Relaxed point defects in SrBi4S7 (Cm)

Each is one defect in a periodic cell, named by the atoms that it adds and removes. Nearby atoms may have rearranged, and its site needn't be the most stable one. Unless it was free, the lattice is the bulk crystal's, which may come from another functional.

One S vacancy (Bi20S34Sr5, charge +2), relaxed in r2SCAN+rVV10:
59
Lattice="-2.5747 0 11.2819 6.975 -10.063 -0.0155 6.975 10.063 -0.0155" pbc="T T T"
S 12.019 -2.004 0.794
S 12.017 2.005 0.795
S 5.057 -4.042 0.87
S 5.085 0 0.938
S 5.057 4.043 0.87
Bi 10.287 -4.058 2.047
Bi 10.287 4.059 2.047
Bi 3.267 -2.019 2.134
Bi 10.319 -0.002 2.084
Bi 3.266 2.017 2.134
S 8.463 -6.035 2.534
S 8.471 -1.991 2.484
S 1.465 -0.001 2.513
S 8.472 1.99 2.484
S 8.461 6.036 2.533
S 6.19 -8.04 4.474
S 6.258 -4.073 4.464
S 6.259 4.075 4.463
S 6.189 8.041 4.47
S 3.137 -6.116 5.102
Bi 8.193 -2.19 5.092
S 3.237 -1.941 5.12
S 10.206 0.003 5.076
S 3.233 1.94 5.122
Bi 8.197 2.191 5.093
S 3.14 6.119 5.099
Bi 7.907 -6.108 5.219
Bi 0.923 -0.002 5.157
Bi 7.911 6.102 5.217
Bi 4.75 -3.846 6.64
Bi 4.752 3.847 6.64
Bi 4.699 -8.06 6.691
Bi 4.702 8.057 6.689
Bi 4.223 0.003 7.04
S 6.248 -1.837 7.439
S 6.248 1.835 7.437
S 6.276 -6.003 7.6
S -0.665 -0.001 7.623
S 6.275 5.998 7.601
S 2.829 -6.071 8.694
S 2.874 -1.96 8.713
S 9.823 0.001 8.668
S 2.873 1.957 8.712
S 2.827 6.073 8.694
Bi 8.239 1.986 9.65
Bi 1.26 -4.082 9.698
Bi 8.238 -1.984 9.651
Bi 1.257 4.082 9.698
Bi 1.242 0 9.809
S 6.557 -4.049 10.888
S -0.409 -2.025 10.937
S 6.535 0.001 10.932
S -0.41 2.025 10.937
S 6.557 4.049 10.889
Sr 4.413 -6.052 11.197
Sr 4.411 -2.02 11.225
Sr -2.546 0.001 11.179
Sr 4.411 2.022 11.223
Sr 4.413 6.053 11.196

One S vacancy (Bi20S34Sr5, charge -2), loosely relaxed in r2SCAN+rVV10:
59
Lattice="-2.5747 0 11.2819 6.975 -10.063 -0.0155 6.975 10.063 -0.0155" pbc="T T T"
Sr 6.988 -2.014 0.069
S 12.036 2.023 0.706
S 5.072 -4.083 0.886
S 5.041 3.998 0.907
S 12.07 -2.071 0.966
S 5.034 -0.005 0.999
Bi 10.283 3.976 2.069
Bi 10.249 -3.986 2.185
Bi 3.212 -2.076 2.224
Bi 10.264 -0.047 2.193
Bi 3.19 2.065 2.162
S 8.357 -5.979 2.457
S 8.493 1.986 2.523
S 8.435 5.957 2.532
S 1.462 -0.025 2.578
S 8.484 -1.966 2.705
S 6.26 -8.055 4.443
S 6.234 4.073 4.449
S 6.295 8.064 4.513
S 6.253 -3.753 4.558
S 3.424 -5.912 4.981
Bi 7.929 -5.984 5.135
S 3.11 -2.019 5.109
S 10.283 0.034 5.094
S 3.057 2.184 5.094
S 3.288 5.953 5.128
Bi 7.871 2.064 5.195
Bi 7.987 6.058 5.245
Bi 1.026 0.023 5.307
Bi 5.566 0.197 5.294
Bi 7.825 -1.873 5.596
Bi 4.607 -7.944 6.501
Bi 4.632 4.031 6.551
Bi 4.661 8.114 6.601
Bi 4.685 -3.924 6.665
S 6.157 1.669 7.401
S 6.276 -6.006 7.581
S -0.683 0.029 7.621
S 6.288 6.048 7.584
S 6.229 -2.037 7.824
S 2.754 -6.066 8.606
S 9.811 -0.052 8.682
S 2.84 5.97 8.729
S 2.844 -2.061 8.811
S 2.826 1.996 8.757
Bi 8.203 1.929 9.602
Bi 1.241 -4.032 9.714
Bi 8.186 -2.1 9.721
Bi 1.274 -0.039 9.75
Bi 1.28 3.964 9.709
S -0.474 1.968 10.943
S 6.489 3.964 10.86
Sr 4.415 -6.039 11.031
S 6.531 -4.006 10.974
S -0.462 -2.046 10.958
S 6.556 -0.043 10.965
Sr 4.401 5.99 11.216
Sr 4.384 10.015 11.214
Sr 4.397 1.962 11.252

One S vacancy (Bi20S34Sr5, charge +1, atomic moments summing to 0.6 μB), relaxed in r2SCAN+rVV10:
59
Lattice="-2.5747 0 11.2819 6.975 -10.063 -0.0155 6.975 10.063 -0.0155" pbc="T T T"
S 12.031 -2 0.785
S 12.029 2.003 0.784
S 5.062 -4.028 0.868
S 5.079 0.001 0.941
S 5.062 4.03 0.869
Bi 10.286 -4.035 2.128
Bi 3.266 -2.017 2.142
Bi 10.315 -0.001 2.056
Bi 3.265 2.017 2.144
Bi 10.285 4.035 2.126
S 8.468 -6.019 2.533
S 8.493 -1.999 2.499
S 1.458 -0.001 2.503
S 8.492 1.998 2.498
S 8.469 6.019 2.533
S 6.214 -8.012 4.461
S 6.299 -3.989 4.462
S 6.302 3.991 4.462
S 6.213 8.012 4.46
S 10.306 0.001 5.044
S 3.14 -6.114 5.099
S 3.229 -1.943 5.118
Bi 8.08 -1.948 5.142
S 3.223 1.943 5.119
Bi 8.083 1.95 5.14
S 3.139 6.115 5.098
Bi 7.935 -6.037 5.221
Bi 0.903 -0.003 5.163
Bi 7.937 6.033 5.22
Bi 4.69 -8.038 6.648
Bi 4.729 -3.9 6.581
Bi 4.73 3.898 6.581
Bi 4.689 8.032 6.647
Bi 4.237 0 7.038
S 6.232 -1.854 7.469
S 6.234 1.848 7.464
S 6.286 -5.999 7.582
S -0.671 -0.003 7.613
S 6.285 5.993 7.582
S 9.802 0.001 8.638
S 2.836 -6.053 8.698
S 2.874 -1.944 8.725
S 2.875 1.945 8.725
S 2.837 6.055 8.698
Bi 8.234 -2 9.642
Bi 8.234 2.001 9.64
Bi 1.253 -4.085 9.718
Bi 1.252 4.087 9.719
Bi 1.237 0.001 9.792
S 6.565 -4.049 10.898
S -0.42 -2.031 10.94
S 6.534 0.001 10.896
S -0.419 2.032 10.94
S 6.565 4.05 10.899
Sr 11.398 0.001 11.12
Sr 4.411 -6.04 11.2
Sr 4.421 -2.019 11.238
Sr 4.42 2.021 11.237
Sr 4.411 6.041 11.201

One S vacancy (Bi20S34Sr5, charge -1, atomic moments summing to 0.7 μB), relaxed in r2SCAN+rVV10:
59
Lattice="-2.5747 0 11.2819 6.975 -10.063 -0.0155 6.975 10.063 -0.0155" pbc="T T T"
S 12.063 -2.049 0.843
S 12.064 2.018 0.839
S 5.068 -4.053 0.88
S 5.065 -0.014 0.924
S 5.069 4.009 0.876
Bi 10.265 -4.017 2.132
Bi 3.244 -2.062 2.135
Bi 3.248 2.034 2.121
Bi 10.26 3.986 2.125
Bi 10.25 -0.013 2.167
S 8.436 -6.01 2.505
S 8.439 5.989 2.517
S 8.477 -2.005 2.575
S 1.48 -0.012 2.554
S 8.465 1.976 2.563
S 6.249 -8.045 4.468
S 6.239 -3.976 4.473
S 6.225 4.039 4.479
S 6.254 8.075 4.48
S 3.272 -5.969 5.088
S 3.219 -2.009 5.055
S 10.213 0.016 5.109
S 3.216 2.046 5.055
S 3.247 6.002 5.095
Bi 7.91 -5.994 5.201
Bi 7.907 6.034 5.222
Bi 7.801 -1.922 5.3
Bi 1.014 0.023 5.26
Bi 7.756 1.96 5.289
Bi 5.143 0.053 6.076
Bi 4.618 -7.997 6.571
Bi 4.611 -3.986 6.579
Bi 4.59 4.085 6.586
Bi 4.628 8.113 6.589
S 6.278 -5.997 7.561
S 6.244 -1.924 7.626
S -0.685 0.019 7.594
S 6.24 1.974 7.628
S 6.274 6.037 7.567
S 2.846 -6.05 8.697
S 2.844 -2.061 8.734
S 9.849 -0.024 8.7
S 2.836 2.012 8.719
S 2.854 5.992 8.704
Bi 1.277 -4.028 9.707
Bi 8.256 -2.029 9.701
Bi 1.289 -0.017 9.706
Bi 8.26 1.99 9.7
Bi 1.28 3.986 9.702
S 6.546 -4.012 10.919
S -0.446 -2.029 10.916
S 6.575 -0.025 10.941
S -0.448 1.985 10.913
S 6.543 3.974 10.914
Sr 4.434 -6.036 11.167
Sr 4.425 -2.019 11.242
Sr 4.425 1.978 11.219
Sr 4.432 6 11.182
Sr 4.416 10.044 11.219

One Sr vacancy (Bi20S35Sr4, charge -2), relaxed in r2SCAN+rVV10:
59
Lattice="-2.5747 0 11.2819 6.975 -10.063 -0.0155 6.975 10.063 -0.0155" pbc="T T T"
S 5.15 -4.105 0.849
S 5.141 -0.003 0.823
S 11.958 -1.997 0.924
S 11.956 1.996 0.926
S 5.149 4.113 0.85
Bi 10.29 -3.98 2.048
Bi 10.291 3.985 2.049
Bi 3.302 -1.984 2.13
Bi 10.279 -0.002 2.097
Bi 3.302 1.983 2.131
S 1.482 0.001 2.403
S 8.471 -6.112 2.518
S 8.436 -2.03 2.519
S 8.438 2.031 2.518
S 8.471 6.112 2.517
S 6.168 -8.032 4.449
S 6.168 8.038 4.445
S 6.187 -4.032 4.464
S 6.186 0.003 4.471
S 6.187 4.037 4.467
S 3.159 -6.04 5.125
S 3.167 -2.001 5.129
Bi 0.941 -0.002 5.081
S 10.134 0.002 5.099
S 3.164 2.005 5.13
S 3.161 6.046 5.124
Bi 7.906 -6.06 5.168
Bi 7.917 -2.026 5.184
Bi 7.916 2.023 5.186
Bi 7.909 6.059 5.166
Bi 4.634 -4.036 6.64
Bi 4.634 0.001 6.638
Bi 4.633 4.04 6.642
Bi 4.638 -8.059 6.658
Bi 4.638 8.061 6.654
S -0.657 0.001 7.532
S 6.279 -6.049 7.58
S 6.273 -2.025 7.578
S 6.273 2.025 7.578
S 6.28 6.046 7.577
S 2.906 -6.135 8.724
S 2.894 -2.043 8.706
S 9.841 0.002 8.732
S 2.898 2.044 8.703
S 2.906 6.137 8.727
Bi 8.316 -1.956 9.713
Bi 1.267 0.005 9.717
Bi 8.317 1.961 9.714
Bi 1.305 -4.011 9.757
Bi 1.308 4.007 9.758
S 6.527 -4.105 10.919
S -0.284 -1.997 10.918
S 6.523 0.002 10.936
S -0.289 2.002 10.92
S 6.525 4.101 10.921
Sr 4.449 -6.257 11.219
Sr 4.455 -2.062 11.183
Sr 4.449 2.063 11.185
Sr 4.453 6.258 11.218

One Bi vacancy (Bi19S35Sr5, charge -3), relaxed in r2SCAN+rVV10:
59
Lattice="-2.5747 0 11.2819 6.975 -10.063 -0.0155 6.975 10.063 -0.0155" pbc="T T T"
Sr 6.922 1.97 -0.011
S 12.133 -1.965 0.814
S 12.132 1.974 0.816
S 5.074 -4.042 0.882
S 5.07 4.052 0.884
S 5.037 0.004 1.029
Bi 3.318 -1.946 1.957
Bi 3.315 1.953 1.96
Bi 10.316 0.002 2.126
Bi 10.228 -4.035 2.17
Bi 10.23 4.044 2.172
S 8.445 -5.987 2.518
S 8.484 -1.97 2.547
S 1.447 0.002 2.458
S 8.446 5.992 2.519
S 8.489 1.976 2.552
S 6.168 -8.036 4.43
S 6.167 8.034 4.43
S 6.203 -3.983 4.483
S 6.211 0.002 4.524
S 6.206 3.979 4.483
S 3.115 -6.011 5.129
S 3.188 -1.976 5.121
S 10.196 -0.001 5.078
S 3.183 1.976 5.127
S 3.113 6.013 5.128
Bi 7.867 -5.979 5.174
Bi 7.917 -2.045 5.229
Bi 0.89 -0.005 5.174
Bi 7.918 2.034 5.236
Bi 7.865 5.967 5.173
Bi 4.681 -8.111 6.65
Bi 4.584 -0.01 6.595
Bi 4.681 8.097 6.649
Bi 4.533 -3.913 6.755
Bi 4.532 3.897 6.758
S 6.265 -6.035 7.594
S 6.29 -2.019 7.573
S -0.666 -0.005 7.606
S 6.288 2.011 7.576
S 6.265 6.025 7.594
S 9.792 0.004 8.63
S 2.857 -6.146 8.712
S 3.067 -2.345 8.671
S 3.07 2.349 8.68
S 2.857 6.154 8.713
Bi 1.308 -3.989 9.673
Bi 8.254 -2.008 9.741
Bi 8.253 2.016 9.744
Bi 1.308 3.997 9.674
S -0.354 -2.048 10.85
S -0.351 2.055 10.851
S 6.54 -3.947 10.966
Sr -2.386 0.005 11.01
S 6.523 0.004 10.967
S 6.54 3.953 10.968
Sr 4.475 -6.021 11.174
Sr 4.475 6.028 11.174
Sr 4.347 -1.961 11.259

One Bi vacancy (Bi19S35Sr5, charge -2, atomic moments summing to 0.7 μB), relaxed in r2SCAN+rVV10:
59
Lattice="-2.5747 0 11.2819 6.975 -10.063 -0.0155 6.975 10.063 -0.0155" pbc="T T T"
S 12.136 -1.961 0.805
S 12.136 1.968 0.806
S 5.062 -4.047 0.857
S 5.061 4.057 0.859
S 5.039 0.003 1.023
Bi 3.333 -1.944 1.971
Bi 3.332 1.95 1.973
Bi 10.329 0.002 2.115
Bi 10.243 -4.037 2.203
Bi 10.245 4.043 2.204
S 1.452 0.002 2.446
S 8.454 -5.987 2.532
S 8.491 -1.978 2.544
S 8.495 1.982 2.548
S 8.455 5.989 2.533
S 6.172 -8.026 4.428
S 6.171 8.023 4.429
S 6.201 -3.987 4.475
S 6.209 0.002 4.51
S 6.204 3.985 4.474
S 3.113 -6.015 5.139
S 3.188 -1.977 5.119
S 10.208 -0.001 5.076
S 3.184 1.977 5.124
S 3.11 6.014 5.138
Bi 7.861 -5.976 5.173
Bi 7.909 -2.043 5.221
Bi 0.892 -0.006 5.164
Bi 7.91 2.033 5.226
Bi 7.861 5.965 5.173
Bi 4.682 -8.123 6.638
Bi 4.589 -0.009 6.582
Bi 4.682 8.11 6.638
Bi 4.529 -3.911 6.74
Bi 4.529 3.898 6.743
S 6.239 -6.018 7.632
S 6.276 -2.026 7.581
S -0.663 -0.005 7.613
S 6.273 2.017 7.584
S 6.239 6.011 7.634
S 9.766 0.006 8.622
S 2.835 -6.132 8.717
S 3.05 -2.365 8.664
S 3.05 2.371 8.672
S 2.836 6.142 8.718
Bi 1.299 -4.002 9.676
Bi 8.248 -2.008 9.748
Bi 8.247 2.016 9.749
Bi 1.297 4.011 9.678
S -0.328 -2.057 10.855
S -0.327 2.064 10.856
S 6.56 -3.955 10.987
Sr -2.372 0.004 10.983
S 6.531 0.005 10.958
S 6.56 3.964 10.989
Sr 4.482 -6.025 11.17
Sr 4.482 6.033 11.171
Sr 4.349 -1.962 11.253
Sr 4.35 1.971 11.262

One interstitial S atom (Bi20S36Sr5, charge -2), relaxed in r2SCAN+rVV10:
61
Lattice="-2.5747 0 11.2819 6.975 -10.063 -0.0155 6.975 10.063 -0.0155" pbc="T T T"
S 2.336 -2.03 0.001
Sr 7.049 6.099 0.652
S 5.217 0.039 0.845
S 12.082 1.911 0.83
S 5.038 4.028 0.778
S 5.195 -4.034 0.914
S 11.912 -1.929 0.984
Bi 10.141 -4.1 2.027
Bi 10.19 -0.025 2.087
Bi 3.236 2.053 2.167
Bi 3.614 -1.921 2.316
Bi 10.396 3.954 2.264
S 8.398 -6.103 2.543
S 8.366 -2.048 2.48
S 8.435 2.111 2.502
S 1.578 -0.048 2.595
S 8.884 6.09 2.811
S 6.318 4.144 4.399
S 6.167 -8.109 4.511
S 6.194 -0.012 4.466
S 6.339 8.016 4.521
S 6.171 -4.029 4.566
S 3.283 6.046 4.84
S 10.054 -0.043 5.047
S 3.221 2.061 5.092
S 3.19 -6.146 5.192
Bi 7.932 -1.974 5.19
Bi 0.892 0.031 5.243
Bi 7.943 2.045 5.165
S 3.242 -1.957 5.266
Bi 7.963 6.076 5.38
Bi 7.912 -5.872 5.5
Bi 4.579 4.116 6.453
Bi 4.553 -8.135 6.587
Bi 4.637 0.139 6.647
Bi 4.628 -3.839 6.735
Bi 4.665 7.981 6.813
S 6.113 -6.187 7.617
S 9.049 -4.501 7.646
S 6.251 -1.911 7.61
S 6.251 2.145 7.562
S 6.289 5.996 7.592
S -0.758 -0.088 7.696
S 9.612 0.234 8.603
S 2.806 -2.083 8.709
S 2.813 1.89 8.657
S 2.79 -5.991 8.764
S 4.046 7.39 9.449
Bi 1.149 3.936 9.569
Bi 8.488 -2.029 9.653
Bi 8.17 2.107 9.735
Bi 1.306 -0.055 9.791
Bi 1.234 -4.021 9.874
S 6.53 -4.085 10.724
S 6.551 -0.002 10.884
S -0.445 1.909 10.951
Sr 4.444 9.907 11.015
Sr 4.501 -2.034 11.073
Sr 4.454 2.082 11.106
S 6.531 4.146 11.123
Sr 4.443 -6.113 11.2

One interstitial S atom (Bi20S36Sr5, charge -1, atomic moments summing to 0.6 μB), relaxed in r2SCAN+rVV10:
61
Lattice="-2.5747 0 11.2819 6.975 -10.063 -0.0155 6.975 10.063 -0.0155" pbc="T T T"
Sr 7.016 6.061 0.54
S 12.09 1.927 0.841
S 5.035 3.994 0.842
S 5.139 -4.031 0.916
S 5.159 0.025 0.875
S 11.955 -1.915 0.956
Bi 10.184 -4.059 2.08
Bi 10.231 0 2.119
Bi 3.255 2.029 2.181
Bi 10.375 3.968 2.219
Bi 3.477 -1.946 2.263
S 8.41 -2.024 2.52
S 8.447 2.087 2.523
S 8.436 -6.065 2.573
S 1.52 -0.028 2.575
S 8.776 6.057 2.758
S 6.317 4.119 4.428
S 6.224 -8.038 4.533
S 6.219 -4.009 4.546
S 6.225 0.005 4.487
S 6.355 8.044 4.479
S 3.296 6.07 4.902
S 10.136 0.002 5.055
S 3.221 2.063 5.101
S 3.226 -6.087 5.18
S 3.252 -1.96 5.211
Bi 7.948 -1.978 5.226
Bi 0.946 0.043 5.236
Bi 7.954 2.044 5.184
Bi 7.951 -5.929 5.393
Bi 7.985 6.076 5.357
Bi 4.64 4.105 6.51
Bi 4.589 -8.071 6.623
Bi 4.652 -3.902 6.698
Bi 4.656 0.1 6.658
Bi 4.698 8.042 6.657
S 6.183 -6.116 7.617
S 6.254 -1.924 7.616
S 6.264 2.119 7.579
S 6.311 6.036 7.571
S -0.751 -0.052 7.69
S 2.112 5.586 7.794
S 9.635 0.186 8.611
S 2.823 -2.066 8.725
S 2.81 1.899 8.691
S 2.827 -6.006 8.771
S 3.774 7.07 9.22
Bi 8.331 -1.971 9.707
Bi 8.201 2.096 9.734
Bi 1.153 3.911 9.661
Bi 1.241 -4.024 9.832
Bi 1.297 -0.06 9.778
S 6.537 -4.056 10.797
S 6.544 -0.005 10.912
S -0.468 1.919 10.976
Sr 4.423 9.935 10.997
Sr 4.441 2.052 11.15
S 6.53 4.116 11.082
Sr 4.439 -6.081 11.241
S -0.346 -2.057 11.161
Sr 4.461 -2.032 11.152

One interstitial Sr atom (Bi20S35Sr6, charge +2), relaxed in r2SCAN+rVV10:
61
Lattice="-2.5747 0 11.2819 6.975 -10.063 -0.0155 6.975 10.063 -0.0155" pbc="T T T"
S 5.161 -3.907 0.697
S 5.162 -0.111 0.696
S 12.146 -2.008 0.811
S 12.065 2.065 0.848
S 5.091 3.978 0.862
Bi 2.729 -2.01 1.755
Bi 10.296 4.05 2.048
Bi 10.418 -4.058 2.099
Bi 10.418 0.038 2.099
Bi 3.32 1.993 2.061
S 1.311 0.088 2.438
S 8.286 5.955 2.424
S 8.59 -6.053 2.558
S 8.615 -2.011 2.596
S 8.591 2.032 2.556
Sr 5.727 -2.01 2.841
S 6.294 8.053 4.443
S 6.347 -8.03 4.47
S 6.348 4.009 4.471
S 6.496 0.058 4.649
S 6.496 -4.079 4.651
S 3.461 -2.01 4.857
S 3.309 -5.983 5.006
S 10.333 -0.02 5.04
S 3.311 1.959 5.004
S 3.359 6.062 5.056
Bi 1.009 -0.011 5.181
Bi 7.985 6.047 5.167
Bi 8.137 -6.144 5.27
Bi 8.338 -2.013 5.323
Bi 8.139 2.114 5.268
Bi 4.742 -7.981 6.601
Bi 4.683 -4 6.591
Bi 4.682 -0.031 6.588
Bi 4.741 3.946 6.6
Bi 4.773 8.048 6.608
S -0.626 0.07 7.508
S 6.347 5.964 7.493
S 6.331 -6.035 7.573
S 6.332 2.004 7.572
S 6.178 -2.014 7.742
S 2.611 -2.011 8.307
S 9.797 0.018 8.55
S 2.821 6.028 8.565
S 2.93 -6.011 8.68
S 2.929 1.993 8.68
Bi 1.289 -4.072 9.57
Bi 1.291 0.052 9.57
Bi 8.328 -2.009 9.663
Bi 8.263 2.022 9.659
Bi 1.288 4.023 9.675
Sr 4.562 -2.009 10.489
S -0.616 -2.01 10.585
S 6.64 -4.033 10.941
S 6.641 0.015 10.94
S -0.388 2.01 10.874
S 6.587 4.034 10.861
Sr 11.354 0.079 11.023
Sr 4.378 5.965 11.039
Sr 4.482 -6.005 11.25
Sr 4.482 1.987 11.249

One interstitial Bi atom (Bi21S35Sr5, charge +5), loosely relaxed in r2SCAN+rVV10:
61
Lattice="-2.5747 0 11.2819 6.975 -10.063 -0.0155 6.975 10.063 -0.0155" pbc="T T T"
Sr 7.011 1.984 0.156
Sr 7.038 6.015 0.201
S 5.013 -3.992 0.638
S 12.038 -2.001 0.872
S 12 2.049 0.853
S 5.024 -0.063 0.961
S 5.052 4.036 1.028
Bi 10.294 -0.029 1.924
Bi 9.988 -4.008 1.955
Bi 3.287 -1.94 1.978
Bi 10.29 3.966 2.101
Bi 3.321 2.006 2.247
S 8.402 -6.092 2.52
S 8.36 -1.948 2.465
S 1.461 0.004 2.497
S 8.553 2.023 2.629
S 8.393 6.01 2.899
S 12.193 -1.03 4.099
Bi 5.579 6.184 4.221
S 5.594 3.453 4.379
S 6.232 -7.986 4.538
S 6.259 -3.997 4.504
S 6.217 0.048 4.534
S 3.489 -1.861 4.918
S 3.504 -6.103 5.023
Bi 7.898 -2.007 5.11
Bi 0.871 0.024 5.136
Bi 7.93 -6.058 5.167
Bi 7.667 2.134 5.229
S 10.658 -0.348 5.307
S 2.913 1.814 5.313
S 3.176 6.118 5.278
Bi 2.057 -3.988 5.489
Bi 4.618 -0.117 6.717
S 6.351 6.008 6.715
Bi 4.734 -8.035 6.765
Bi 4.425 3.786 6.834
Bi 5.03 -4.091 6.856
Bi 4.415 8.119 7.398
S 6.402 -2.006 7.616
S -0.638 0.007 7.64
S 6.211 2.022 7.633
S 6.432 -6.116 7.69
S 2.845 -6.008 8.627
S 2.806 -2.01 8.569
S 9.829 -0.044 8.636
S 2.965 2.002 8.884
S 3.091 6.038 8.882
Bi 1.262 -4.005 9.594
Bi 8.309 -2.055 9.739
Bi 1.269 0.009 9.722
Bi 8.178 2.146 9.694
Bi 1.399 3.95 9.871
S 6.517 -4.031 10.815
S -0.503 -2.023 10.818
S 6.593 0.004 10.824
S 6.532 4.005 10.884
S -0.316 2.048 11.01
Sr 4.412 -6.048 11.146
Sr 4.403 -1.978 11.074
Sr 4.433 -10.008 11.201

One interstitial Bi atom (Bi21S35Sr5, charge +3), loosely relaxed in r2SCAN+rVV10:
61
Lattice="-2.5747 0 11.2819 6.975 -10.063 -0.0155 6.975 10.063 -0.0155" pbc="T T T"
Sr -0.002 -0.015 0.049
Sr 6.974 2.035 0.038
S 12.066 -2.139 0.848
S 5.095 -4.02 0.885
S 5.01 0.021 0.919
S 11.986 1.999 0.902
S 5.09 4.159 0.864
Bi 9.695 -4.022 1.758
Bi 3.363 -1.965 2.131
Bi 10.237 -0.037 2.083
Bi 3.258 2.054 2.095
Bi 10.338 3.984 2.116
S 8.255 -6.121 2.478
S 8.257 -1.923 2.478
S 1.538 0.018 2.595
S 8.518 2 2.583
S 8.448 6.04 2.672
Bi 5.674 6.04 3.063
S 6.308 -8.043 4.517
S 6.247 -4.023 4.499
S 6.309 -0.002 4.517
S 6.41 4.038 4.71
S 6.407 8.041 4.708
S 3.475 6.039 4.891
S 3.319 -6.002 5.111
S 3.319 -2.042 5.109
S 10.231 0.001 5.057
S 3.254 2.013 5.071
Bi 7.92 -6.033 5.214
Bi 7.922 -2.018 5.212
Bi 8.165 1.888 5.249
Bi 1.193 0.123 5.261
Bi 8.338 6.04 5.418
Bi 4.739 -8.15 6.675
Bi 4.747 -4.031 6.683
Bi 4.737 0.091 6.674
Bi 4.619 4.069 6.706
Bi 4.618 8 6.702
S 6.342 -6.112 7.564
S 6.344 -1.943 7.563
S -0.663 -0.058 7.585
S 6.309 2.064 7.571
S 6.1 6.034 7.822
S 2.583 6.041 8.376
S 2.772 -6.028 8.625
S 2.772 -2.013 8.627
S 9.849 -0.022 8.726
S 2.878 2.043 8.743
Bi 8.205 -1.963 9.61
Bi 1.232 3.981 9.627
Bi 1.3 -4.023 9.744
Bi 1.229 -0.005 9.711
Bi 8.203 2.026 9.696
S 6.315 -4.022 10.599
Sr 4.476 6.042 10.649
S 6.534 0.002 10.899
S -0.443 2.018 10.912
S -0.418 -1.987 10.996
S 6.556 4.008 10.982
Sr 4.327 -6.096 11.107
Sr 4.329 -1.945 11.107

One interstitial Bi atom (Bi21S35Sr5, charge +4, atomic moments summing to 0.7 μB), relaxed in r2SCAN+rVV10:
61
Lattice="-2.5747 0 11.2819 6.975 -10.063 -0.0155 6.975 10.063 -0.0155" pbc="T T T"
Sr 7.02 1.976 0.138
Sr 7.037 5.999 0.163
S 5.029 -3.999 0.668
S 12.043 1.984 0.822
S 12.053 -1.998 0.856
S 5.049 -0.072 0.897
S 5.063 4.011 1.005
Bi 3.303 -1.98 1.925
Bi 10.292 -0.024 1.918
Bi 10.107 -4.005 2.04
Bi 3.317 1.968 2.248
Bi 10.319 3.963 2.159
S 8.393 -1.975 2.471
S 1.441 -0.015 2.45
S 8.471 -6.085 2.558
S 8.547 2.033 2.635
S 8.539 5.966 2.722
S 12.138 -0.986 4.093
S 5.685 3.541 4.43
Bi 5.798 6.285 4.353
S 6.225 -7.933 4.518
S 6.254 -4.022 4.492
S 6.213 0.057 4.536
S 3.521 -1.863 4.873
S 3.365 -6.03 5.076
Bi 7.874 -2.018 5.113
Bi 0.855 0.056 5.084
Bi 7.955 -6.042 5.2
S 10.59 -0.295 5.281
S 2.903 1.796 5.255
Bi 7.701 2.127 5.26
S 3.242 6.143 5.259
Bi 1.895 -3.8 5.444
Bi 4.713 -8.015 6.743
Bi 4.614 -0.074 6.719
Bi 4.925 -4.094 6.799
Bi 4.443 3.872 6.866
S 6.242 5.912 7.064
Bi 4.354 8.097 7.36
S 6.357 -2.012 7.611
S -0.678 0.002 7.616
S 6.199 2.025 7.641
S 6.39 -6.098 7.674
S 2.786 -2.033 8.542
S 9.782 -0.065 8.609
S 2.887 -6.047 8.686
S 2.954 1.99 8.868
S 3.042 6.041 8.871
Bi 1.261 -4.049 9.6
Bi 8.264 -2.07 9.744
Bi 1.279 -0.011 9.688
Bi 8.199 2.12 9.715
Bi 1.36 3.933 9.878
S -0.495 -2.053 10.777
S 6.571 -0.007 10.822
S 6.55 -4.053 10.884
S 6.566 3.988 10.906
S -0.324 2.03 11.006
Sr 4.444 -10.038 11.122
Sr 4.414 -2.01 11.055
Sr 4.429 -6.058 11.214

S in place of one Sr atom (Bi20S36Sr4, charge +2), loosely relaxed in r2SCAN+rVV10:
60
Lattice="-2.5747 0 11.2819 6.975 -10.063 -0.0155 6.975 10.063 -0.0155" pbc="T T T"
S 5.002 -0.009 0.794
S 5.068 -3.999 0.854
S 12.07 -2.077 0.931
S 12.066 2.061 0.938
S 5.072 3.993 0.853
Bi 10.377 -4.014 2.166
Bi 10.387 -0.009 2.237
Bi 10.368 4.004 2.173
Bi 3.31 -1.961 2.43
S 1.529 0.026 2.418
S 8.509 6.086 2.439
S 8.546 -6.125 2.453
S 8.546 -1.999 2.525
Bi 3.362 1.954 2.51
S 8.548 1.983 2.534
S 6.13 -8.045 4.384
S 6.159 -4.024 4.375
S 6.184 -0.005 4.437
S 6.155 3.998 4.388
S 6.127 8.026 4.37
S 3.131 -6.038 5.137
Bi 7.861 -6.004 5.11
S 3.133 -2.009 5.105
Bi 0.88 -0.02 5.07
S 3.136 6.028 5.137
Bi 7.868 5.979 5.097
Bi 7.916 -2.04 5.158
S 3.116 1.989 5.159
Bi 7.911 2.007 5.168
S 10.049 -0.013 5.294
Bi 4.72 -8.06 6.603
Bi 4.676 -4.052 6.589
Bi 4.682 4.026 6.61
Bi 4.715 8.026 6.588
Bi 4.764 -0.019 6.672
S -0.587 -0.015 7.409
S 6.291 -6.003 7.521
S 6.299 5.981 7.524
S 6.303 -2.026 7.596
S 6.3 1.994 7.603
S 2.865 -2.027 8.704
S 2.876 2.018 8.721
S 2.801 -5.868 8.769
S 2.779 5.852 8.755
S 10.498 -0.027 9.146
Bi 1.34 -0.004 9.613
Bi 1.318 -3.993 9.733
Bi 1.314 3.976 9.738
Bi 8.288 -2.071 9.891
Bi 8.295 2.061 9.894
S -0.879 -1.668 10.621
S -0.907 1.643 10.58
S -2.163 -0.007 10.828
S 6.63 -3.949 10.934
S 6.635 3.931 10.929
S 6.688 -0.005 11.021
Sr 4.43 -6.029 11.221
Sr 4.428 -1.984 11.246
Sr 4.427 6.01 11.189
Sr 4.429 1.972 11.262
